Relaxed crystal structures

K2Hf2O5 (Pnna), relaxed in r2SCAN:
{"group": "Pnna", "cell": {"a": 5.812, "b": 10.702, "c": 8.691}, "sites": [["K", "8e", 0.0676, 0.1667, 0.0751], ["Hf", "8e", 0.0324, 0.0763, 0.6598], ["O", "4c", 0.25, 0, 0.2455], ["O", "4c", 0.25, 0, 0.8245], ["O", "4d", 0.4933, 0.25, 0.25], ["O", "8e", 0.1274, 0.6066, 0.9492]]}

K2Si2O5 (Cccm), relaxed in r2SCAN:
{"group": "Cccm", "cell": {"a": 6.793, "b": 16.472, "c": 5.325}, "sites": [["K", "8l", 0.1845, 0.5743, 0], ["Si", "8l", 0.1423, 0.1623, 0], ["O", "4e", 0.25, 0.25, 0], ["O", "8h", 0, 0.1589, 0.25], ["O", "8l", 0.2081, 0.4113, 0]]}

Na2Si2O5 (Ccc2), relaxed in r2SCAN:
{"group": "Ccc2", "cell": {"a": 6.402, "b": 15.565, "c": 4.944}, "sites": [["Na", "8d", 0.3354, 0.0666, 0.94], ["Si", "8d", 0.1479, 0.1563, 0.4639], ["O", "4c", 0.25, 0.25, 0.4119], ["O", "8d", 0.065, 0.151, 0.7788], ["O", "8d", 0.3078, 0.0804, 0.412]]}

Be2B2O5 (Ccc2), relaxed in r2SCAN:
{"group": "Ccc2", "cell": {"a": 4.963, "b": 12.743, "c": 4.264}, "sites": [["Be", "8d", 0.3397, 0.0621, 0.98], ["B", "8d", 0.1476, 0.1532, 0.4812], ["O", "4c", 0.25, 0.25, 0.3977], ["O", "8d", 0.1151, 0.1304, 0.8202], ["O", "8d", 0.3402, 0.0673, 0.3611]]}

Be2B2O5 (Cmc21), relaxed in r2SCAN:
{"group": "Cmc2_1", "cell": {"a": 12.832, "b": 4.711, "c": 4.261}, "sites": [["Be", "8b", 0.1944, 0.3314, 0.98], ["B", "8b", 0.0943, 0.1542, 0.4804], ["O", "4a", 0, 0.2787, 0.4], ["O", "8b", 0.1124, 0.1242, 0.8243], ["O", "8b", 0.1898, 0.3335, 0.3657]]}

Be2B2O5 (Aea2), relaxed in r2SCAN:
{"group": "Aea2", "cell": {"a": 4.724, "b": 12.925, "c": 4.25}, "sites": [["Be", "8b", 0.0846, 0.196, 0.98], ["B", "8b", 0.8955, 0.0936, 0.4846], ["O", "4a", 0, 0, 0.3871], ["O", "8b", 0.8791, 0.1132, 0.8261], ["O", "8b", 0.0805, 0.1901, 0.3656]]}

Be2B2O5 (P21), relaxed in r2SCAN:
{"group": "P2_1", "cell": {"a": 4.59, "b": 4.266, "c": 6.924, "beta": 109.72}, "sites": [["Be", "2a", 0.7568, 0.0143, 0.1883], ["Be", "2a", 0.9685, 0, 0.6088], ["B", "2a", 0.153, 0.0068, 0.0016], ["B", "2a", 0.3717, 0.0006, 0.399], ["O", "2a", 0.5855, 0.4415, 0.8013], ["O", "2a", 0.1233, 0.3537, 0.9789], ["O", "2a", 0.7995, 0.3826, 0.1787], ["O", "2a", 0.3759, 0.3438, 0.443], ["O", "2a", 0.9341, 0.3845, 0.594]]}

Ca2B2O5 (P-1), relaxed in r2SCAN:
{"group": "P-1", "cell": {"a": 3.556, "b": 6.341, "c": 10.196, "alpha": 107.1, "beta": 91.21, "gamma": 91.78}, "sites": [["Ca", "2i", 0.7487, 0.2465, 0.3788], ["Ca", "2i", 0.226, 0.3464, 0.0875], ["B", "2i", 0.6812, 0.6698, 0.3367], ["B", "2i", 0.3363, 0.8838, 0.1904], ["O", "2i", 0.2864, 0.7167, 0.0718], ["O", "2i", 0.2222, 0.0933, 0.2104], ["O", "2i", 0.7425, 0.4818, 0.2347], ["O", "2i", 0.5317, 0.856, 0.3076], ["O", "2i", 0.7454, 0.6806, 0.47]]}

Be2B2O5 (Pna21), relaxed in r2SCAN:
{"group": "Pna2_1", "cell": {"a": 4.651, "b": 12.999, "c": 4.244}, "sites": [["Be", "4a", 0.6522, 0.094, 0], ["Be", "4a", 0.1483, 0.1956, -0.0086], ["B", "4a", 0.1958, 0.8003, -0.0062], ["B", "4a", 0.1514, -0.0002, 0.0032], ["O", "4a", 0.1888, 0.7971, 0.342], ["O", "4a", 0.6799, 0.9089, 0.4307], ["O", "4a", 0.1322, 0.989, 0.3509], ["O", "4a", 0.7229, 0.097, 0.3768], ["O", "4a", 0.0929, 0.2259, 0.3653]]}

Mg2Al2O5 (Pna21), relaxed in r2SCAN:
{"group": "Pna2_1", "cell": {"a": 5.674, "b": 15.711, "c": 5.024}, "sites": [["Mg", "4a", 0.6457, 0.0963, 0], ["Mg", "4a", 0.1342, 0.1951, -0.0033], ["Al", "4a", 0.2059, 0.7998, -0.0038], ["Al", "4a", 0.1489, 0.0001, 0.0067], ["O", "4a", 0.199, 0.7967, 0.3493], ["O", "4a", 0.6863, 0.9081, 0.4491], ["O", "4a", 0.1259, 0.983, 0.3525], ["O", "4a", 0.7403, 0.0968, 0.3768], ["O", "4a", 0.0683, 0.2343, 0.3673]]}

Mg2Al2O5 (P21), relaxed in r2SCAN:
{"group": "P2_1", "cell": {"a": 5.536, "b": 5.092, "c": 8.396, "beta": 109.81}, "sites": [["Mg", "2a", 0.7537, 0.0143, 0.193], ["Mg", "2a", 0.9691, 0.0115, 0.6069], ["Al", "2a", 0.154, 0.0163, 0.0035], ["Al", "2a", 0.3646, 0.0171, 0.3968], ["O", "2a", 0.5934, 0.472, 0.8005], ["O", "2a", 0.1116, 0.357, 0.9692], ["O", "2a", 0.8075, 0.3875, 0.1786], ["O", "2a", 0.3757, 0.3517, 0.4558], ["O", "2a", 0.9382, 0.4031, 0.5956]]}
